Relaxed structures: P4/mmm Ba2Nb5O9(001) on I41md NbP(001)

5 cells of Ba2Nb5O9(001) on 8 of NbP(001), with [2-10] along [1-10]; the film is strained by +1.2% and +1.2% in the plane and −0.6% along its normal. The learned potential PET-MAD placed the film on the substrate, for up to three pairs of terminations. DFT then relaxed up to 6 Å on each side of the interface, with the rest of the substrate held and the rest of the film rigid, and the same atoms of each slab alone.

The interface (10 Ba, 65 Nb, 45 O and 40 P atoms), relaxed in r2SCAN+rVV10:
160
Lattice="6.6686 6.6686 0 -6.6686 6.6686 0 0 0 38.4" pbc="T T F"
P -1.666 4.993 6.924
P 1.668 4.993 6.924
P -5.001 8.327 6.924
P -1.667 8.327 6.924
P 1.668 8.327 6.924
P 5.002 8.327 6.924
P -1.667 11.662 6.924
P 1.668 11.662 6.924
Nb 0.003 3.326 7.806
Nb -3.331 6.66 7.806
Nb 0.003 6.66 7.806
Nb 3.338 6.66 7.806
Nb -3.331 9.994 7.806
Nb 0.003 9.994 7.806
Nb 3.338 9.994 7.806
Nb 0.003 13.329 7.806
P 0.002 1.66 9.743
P -3.333 4.994 9.743
P 0.002 4.994 9.743
P 3.336 4.994 9.743
P -3.333 8.328 9.743
P 0.002 8.328 9.743
P 3.336 8.328 9.743
P 0.002 11.663 9.743
Nb -1.666 3.328 10.709
Nb 1.668 3.328 10.709
Nb -5 6.662 10.709
Nb -1.666 6.662 10.709
Nb 1.668 6.662 10.709
Nb 5.003 6.662 10.709
Nb -1.666 9.997 10.709
Nb 1.668 9.997 10.709
P 0 0 12.599
P -3.334 3.334 12.599
P 0 3.334 12.599
P 3.334 3.334 12.599
P -3.334 6.669 12.599
P 0 6.669 12.599
P 3.334 6.669 12.599
P 0 10.003 12.599
Nb -1.667 1.667 13.542
Nb 1.667 1.667 13.542
Nb -5.001 5.001 13.542
Nb -1.667 5.002 13.542
Nb 1.667 5.002 13.542
Nb 5.002 5.002 13.542
Nb -1.667 8.336 13.542
Nb 1.667 8.336 13.542
P -1.647 3.326 15.445
P 1.664 3.334 15.45
P -4.999 6.669 15.449
P -1.687 6.678 15.445
P 1.663 6.663 15.442
P 5.007 6.672 15.449
P -1.674 10 15.45
P 1.67 10.009 15.442
Nb 0.027 1.663 16.421
Nb -3.325 4.997 16.383
Nb -0.009 5.006 16.383
Nb 3.339 4.999 16.402
Nb -3.361 8.339 16.422
Nb -0.002 8.33 16.372
Nb 3.336 8.341 16.371
Nb -0.006 11.672 16.402
P -1.633 1.73 18.291
P 1.686 4.938 18.292
P -1.668 5.004 18.322
P 5.002 5.002 18.327
P -5.022 5.068 18.292
P -1.702 8.274 18.294
P 1.666 8.332 18.271
P 1.667 1.669 18.383
Nb 0.085 6.614 19.121
Nb 3.375 6.744 19.112
Nb -0.039 9.927 19.112
Nb 3.247 10.056 19.11
Nb -0.05 3.28 19.266
Nb 3.289 3.381 19.273
Nb -6.625 6.625 19.271
Nb -3.287 6.725 19.271
Nb 1.656 1.671 21.115
O 2.519 3.606 21.338
O 0.914 6.321 21.341
O -5.877 6.405 21.34
O 3.698 7.611 21.346
O -0.383 9.067 21.347
O 2.394 10.359 21.341
O -0.268 2.536 21.374
O -3.089 7.476 21.375
Nb -2.287 3.014 21.477
O -1.68 5.007 21.54
O 4.988 5.005 21.529
Nb 2.994 5.624 21.455
Nb -1.069 7.003 21.481
Nb 0.312 11.057 21.458
Nb 0.989 6.338 23.437
Nb 3.66 7.678 23.441
O 1.655 8.341 23.445
Nb -0.35 9.003 23.445
Nb 2.322 10.343 23.435
Nb -0.33 2.357 23.491
Nb 2.337 3.66 23.488
O 0.34 4.338 23.499
Nb -1.679 5.006 23.532
Nb 4.989 5.007 23.524
O -3.699 5.674 23.498
Nb -5.695 6.352 23.488
O 5.662 7.023 23.491
Nb -3.026 7.655 23.492
O -2.351 9.658 23.493
Nb 1.655 1.672 25.444
Nb -2.35 2.998 25.439
Nb 2.985 5.675 25.438
Nb -1.009 7.013 25.44
Nb 0.325 11.006 25.439
O -0.342 2.342 25.59
O 2.328 3.665 25.586
O -1.679 5.005 25.646
O 4.989 5.006 25.639
O -5.686 6.347 25.586
O 0.994 6.343 25.565
O -3.017 7.671 25.592
O 3.651 7.679 25.568
O -0.34 9.002 25.57
O 2.316 10.338 25.564
Ba 0.323 4.342 27.442
Ba -3.678 5.675 27.442
Ba 5.658 7.009 27.442
Ba 1.657 8.343 27.442
Ba -2.344 9.677 27.442
O 1.653 1.669 27.593
O -2.348 3.003 27.593
O 2.987 5.67 27.593
O -1.015 7.004 27.593
O 0.319 11.005 27.593
Nb 1.655 1.672 29.559
O -0.345 2.341 29.572
Nb -2.346 3.006 29.559
O 2.322 3.669 29.572
O -1.679 5.003 29.572
O 4.99 5.008 29.572
Nb 2.989 5.673 29.559
O -5.68 6.336 29.572
O 0.989 6.342 29.572
Nb -1.012 7.007 29.559
O -3.012 7.676 29.572
O 3.656 7.67 29.572
O -0.345 9.004 29.572
O 2.323 10.343 29.572
Nb 0.322 11.008 29.559
Ba 0.327 4.343 31.358
Ba -3.674 5.677 31.358
Ba 5.662 7.011 31.358
Ba 1.661 8.345 31.358
Ba -2.34 9.678 31.358
O 1.649 1.663 31.519
O -2.353 2.997 31.519
O 2.982 5.665 31.519
O -1.019 6.998 31.519
O 0.315 10.999 31.519

The strained slab of P4/mmm Ba2Nb5O9(001) alone (10 Ba, 25 Nb and 45 O atoms), relaxed in r2SCAN+rVV10:
80
Lattice="6.6686 6.6686 0 -6.6686 6.6686 0 0 0 24" pbc="T T F"
O -0.357 2.342 6.965
O 2.31 3.676 6.965
O -1.692 5.01 6.965
O 4.978 5.011 6.965
O -5.691 6.343 6.965
O 0.977 6.344 6.965
O -3.025 7.676 6.965
O 3.645 7.677 6.965
O -0.356 9.011 6.965
O 2.311 10.345 6.965
Nb 1.644 1.675 7.067
Nb -2.358 3.008 7.067
Nb 2.978 5.676 7.068
Nb -1.023 7.01 7.067
Nb 0.31 11.011 7.068
Nb -0.358 2.342 9.002
Nb 2.311 3.677 9.002
Nb -1.69 5.011 9.002
Nb 4.977 5.01 9.002
Nb -5.691 6.345 9.002
Nb 0.975 6.343 9.002
Nb -3.024 7.677 9.002
Nb 3.645 7.679 9.002
Nb -0.357 9.011 9.002
Nb 2.311 10.344 9.002
O 0.31 4.343 9.08
O -3.691 5.676 9.079
O 5.645 7.01 9.08
O 1.643 8.344 9.08
O -2.358 9.678 9.08
Nb 1.643 1.675 11.016
Nb -2.358 3.008 11.016
Nb 2.977 5.676 11.016
Nb -1.024 7.01 11.016
Nb 0.31 11.011 11.016
O -0.357 2.343 11.143
O 2.31 3.675 11.143
O -1.691 5.009 11.143
O 4.978 5.01 11.143
O -5.692 6.343 11.143
O 0.977 6.344 11.143
O -3.024 7.677 11.143
O 3.644 7.677 11.143
O -0.357 9.01 11.142
O 2.31 10.345 11.142
Ba 0.311 4.345 12.988
Ba -3.69 5.678 12.988
Ba 5.646 7.012 12.988
Ba 1.645 8.346 12.988
Ba -2.356 9.68 12.988
O 1.641 1.672 13.139
O -2.36 3.006 13.139
O 2.975 5.673 13.139
O -1.026 7.007 13.139
O 0.308 11.008 13.139
Nb 1.644 1.675 15.105
O -0.356 2.344 15.118
Nb -2.357 3.009 15.105
O 2.311 3.672 15.118
O -1.69 5.006 15.118
O 4.979 5.011 15.118
Nb 2.978 5.676 15.105
O -5.692 6.339 15.118
O 0.977 6.345 15.118
Nb -1.024 7.01 15.105
O -3.024 7.679 15.118
O 3.644 7.673 15.118
O -0.357 9.007 15.118
O 2.311 10.346 15.118
Nb 0.31 11.011 15.105
Ba 0.315 4.346 16.904
Ba -3.686 5.68 16.904
Ba 5.65 7.014 16.904
Ba 1.649 8.348 16.904
Ba -2.352 9.681 16.904
O 1.637 1.666 17.065
O -2.364 3 17.065
O 2.971 5.668 17.065
O -1.031 7.001 17.065
O 0.303 11.002 17.065

The interface (10 Ba, 65 Nb, 45 O and 40 P atoms), relaxed in r2SCAN+rVV10:
160
Lattice="6.6686 6.6686 0 -6.6686 6.6686 0 0 0 38.4" pbc="T T F"
P -1.666 4.993 6.85
P 1.668 4.993 6.85
P -5.001 8.327 6.85
P -1.667 8.327 6.85
P 1.668 8.327 6.85
P 5.002 8.327 6.85
P -1.667 11.662 6.85
P 1.668 11.662 6.85
Nb 0.003 3.326 7.733
Nb -3.331 6.66 7.733
Nb 0.003 6.66 7.733
Nb 3.338 6.66 7.733
Nb -3.331 9.994 7.733
Nb 0.003 9.994 7.733
Nb 3.338 9.994 7.733
Nb 0.003 13.329 7.733
P 0.002 1.66 9.67
P -3.333 4.994 9.67
P 0.002 4.994 9.67
P 3.336 4.994 9.67
P -3.333 8.328 9.67
P 0.002 8.328 9.67
P 3.336 8.328 9.67
P 0.002 11.663 9.67
Nb -1.666 3.328 10.636
Nb 1.668 3.328 10.636
Nb -5 6.662 10.636
Nb -1.666 6.662 10.636
Nb 1.668 6.662 10.636
Nb 5.003 6.662 10.636
Nb -1.666 9.997 10.636
Nb 1.668 9.997 10.636
P 0 0 12.526
P -3.334 3.334 12.526
P 0 3.334 12.526
P 3.334 3.334 12.526
P -3.334 6.669 12.526
P 0 6.669 12.526
P 3.334 6.669 12.526
P 0 10.003 12.526
Nb -1.667 1.667 13.469
Nb 1.667 1.667 13.469
Nb -5.001 5.001 13.469
Nb -1.667 5.002 13.469
Nb 1.667 5.002 13.469
Nb 5.002 5.002 13.469
Nb -1.667 8.336 13.469
Nb 1.667 8.336 13.469
P -1.682 3.321 15.354
P 1.694 3.336 15.37
P -4.972 6.688 15.371
P -1.677 6.683 15.389
P 1.638 6.667 15.37
P 5.013 6.682 15.354
P -1.66 9.989 15.389
P 1.635 9.984 15.372
Nb 0.035 1.679 16.299
Nb -3.34 4.995 16.292
Nb -0.028 4.989 16.302
Nb 3.36 5.014 16.302
Nb 3.296 8.324 16.3
Nb 0.003 11.678 16.292
Nb -0.033 8.317 16.395
Nb -3.304 8.355 16.394
P -1.668 1.668 18.195
P -5.002 5.002 18.195
P 1.666 5.005 18.181
P -1.759 5.147 18.231
P -1.58 11.525 18.232
P 1.72 1.781 18.296
P 1.61 8.224 18.3
P -1.668 8.338 18.468
Nb -0.012 0.03 18.825
Nb -0.083 3.385 18.83
Nb 3.417 6.621 18.833
Nb 3.344 9.973 18.825
Nb 3.319 3.532 19.291
Nb 0.007 6.473 19.294
Nb -3.543 6.693 19.27
Nb 0.206 9.984 19.273
O 3.531 4.056 21.428
O -0.214 5.963 21.428
O -4.071 6.875 21.442
O 0.719 9.812 21.442
Ba 0.95 2.893 21.636
Ba -2.924 4.316 21.647
Ba 2.363 7.137 21.637
O 4.984 8.35 21.612
Ba -0.434 12.372 21.643
Ba -1.677 8.344 21.735
O 1.657 5.012 23.431
O 0.345 0.962 23.462
Nb -1.677 1.676 23.474
O -0.96 3.705 23.458
Nb 3.611 4.321 23.451
Nb -0.298 5.7 23.453
O -2.295 6.31 23.512
O 4.273 6.317 23.457
Nb -4.322 6.968 23.455
O 0.362 7.724 23.511
O -3.719 8.967 23.51
O 2.965 9.06 23.468
Nb 0.966 9.723 23.458
O -1.061 10.38 23.511
O 1.656 11.68 23.451
O 3.604 4.33 25.408
O -0.29 5.693 25.409
O -4.329 6.966 25.413
O 0.971 9.727 25.414
O -1.678 1.677 25.459
Ba 0.993 3.004 25.552
Ba -3.005 4.348 25.553
Ba 2.32 7.017 25.552
Ba -1.679 8.345 25.556
Ba -0.352 12.342 25.553
O 0.32 1.009 27.415
O -1.012 3.676 27.416
O 1.654 5.01 27.415
O -2.348 6.344 27.415
O 4.323 6.344 27.416
O 0.322 7.677 27.416
O -3.68 9.011 27.416
O 2.987 9.011 27.415
O -1.014 10.345 27.415
O 1.655 11.678 27.416
Nb -1.677 1.677 27.539
Nb 3.657 4.344 27.539
Nb -0.344 5.678 27.539
Nb -4.345 7.012 27.539
Nb 0.99 9.679 27.539
O 0.99 3.008 29.48
O -3.011 4.342 29.48
O 2.324 7.009 29.48
O -1.678 8.343 29.48
O -0.344 12.344 29.48
Nb 0.321 1.009 29.576
Nb -1.012 3.67 29.577
Nb 1.655 5.01 29.576
Nb -2.346 6.343 29.576
Nb 4.322 6.337 29.577
Nb 0.321 7.671 29.577
Nb -3.68 9.005 29.577
Nb 2.989 9.011 29.576
Nb -1.012 10.345 29.576
Nb 1.655 11.672 29.577
Nb -1.672 1.682 31.5
Nb 3.663 4.35 31.5
Nb -0.338 5.684 31.5
Nb -4.339 7.017 31.5
Nb 0.996 9.685 31.5
O 0.321 1.01 31.62
O -1.014 3.676 31.621
O 1.655 5.011 31.62
O -2.346 6.344 31.62
O 4.321 6.344 31.621
O 0.32 7.678 31.621
O -3.681 9.011 31.621
O 2.989 9.012 31.62
O -1.013 10.345 31.62
O 1.654 11.679 31.621

The strained slab of P4/mmm Ba2Nb5O9(001) alone (10 Ba, 25 Nb and 45 O atoms), relaxed in r2SCAN+rVV10:
80
Lattice="6.6686 6.6686 0 -6.6686 6.6686 0 0 0 24" pbc="T T F"
O -1.68 1.68 6.955
O 3.655 4.348 6.955
O -0.346 5.681 6.955
O -4.347 7.015 6.955
O 0.988 9.682 6.955
Ba 0.985 3.018 7.054
Ba -3.016 4.351 7.054
Ba 2.319 7.019 7.054
Ba -1.683 8.352 7.054
Ba -0.349 12.354 7.054
O 0.32 1.015 8.878
Nb -1.682 1.683 8.896
O -1.015 3.683 8.878
Nb 3.653 4.35 8.896
O -5.016 5.016 8.878
O 1.653 5.016 8.878
Nb -0.348 5.684 8.896
O -2.348 6.35 8.878
O 4.32 6.35 8.878
Nb -4.349 7.018 8.896
O 0.319 7.684 8.878
O -3.683 9.017 8.878
O 2.987 9.018 8.878
Nb 0.985 9.685 8.896
O -1.014 10.351 8.878
O -1.681 1.682 10.861
O 3.654 4.35 10.861
O -0.347 5.683 10.861
O -4.348 7.017 10.861
O 0.987 9.685 10.861
Ba 0.986 3.015 11.047
Ba -3.015 4.349 11.047
Ba 2.32 7.016 11.047
Ba -1.681 8.35 11.047
Ba -0.348 12.351 11.047
O 0.317 1.014 12.865
O -1.015 3.681 12.866
O -5.016 5.015 12.866
O 1.651 5.015 12.865
O -2.35 6.349 12.865
O 4.32 6.349 12.866
O 0.319 7.682 12.866
O -3.682 9.016 12.866
O 2.985 9.016 12.865
O -1.016 10.35 12.865
Nb -1.68 1.682 12.989
Nb 3.655 4.349 12.989
Nb -0.346 5.683 12.989
Nb -4.347 7.017 12.989
Nb 0.988 9.684 12.989
O 0.987 3.013 14.929
O -3.014 4.347 14.929
O 2.321 7.014 14.929
O -1.68 8.348 14.929
O -0.346 12.349 14.929
Nb 0.319 1.014 15.026
Nb -1.015 3.675 15.027
Nb 1.653 5.015 15.026
Nb -2.348 6.348 15.026
Nb 4.32 6.342 15.027
Nb 0.319 7.676 15.027
Nb -3.682 9.01 15.027
Nb 2.987 9.016 15.026
Nb -1.015 10.35 15.026
Nb 1.653 11.677 15.027
Nb -1.674 1.687 16.95
Nb 3.661 4.355 16.95
Nb -0.34 5.689 16.95
Nb -4.342 7.022 16.95
Nb 0.993 9.69 16.95
O 0.319 1.014 17.07
O -1.016 3.682 17.071
O 1.652 5.016 17.07
O -2.349 6.349 17.07
O 4.319 6.349 17.071
O 0.318 7.683 17.071
O -3.683 9.016 17.071
O 2.986 9.017 17.07
O -1.015 10.351 17.07
O 1.652 11.684 17.071
